Relaxed surfaces of W2CAl (P63/mmc)

Miller indices refer to the conventional cell with roughly a = 2.9 Å, c = 14.4 Å. A slab's termination, or an adsorbate's site, needn't be the most stable one. Unless it was free, the lattice is the bulk crystal's, which may come from another functional.

A (0001) slab (2 Al, 2 C and 4 W atoms, net moment 1 μB), relaxed in r2SCAN with the first 3 atoms held:
8
Lattice="2.8681 0 0 -1.434 2.4838 0 0 0 27.3035" pbc="T T F"
Al 0 0 12.495
W 1.434 0.828 14.809
C 0 1.656 16.214
W 0 1.656 7.378
C 1.434 0.828 8.756
W 0 1.656 10.162
W 1.434 0.828 17.618
Al 0 0 19.877
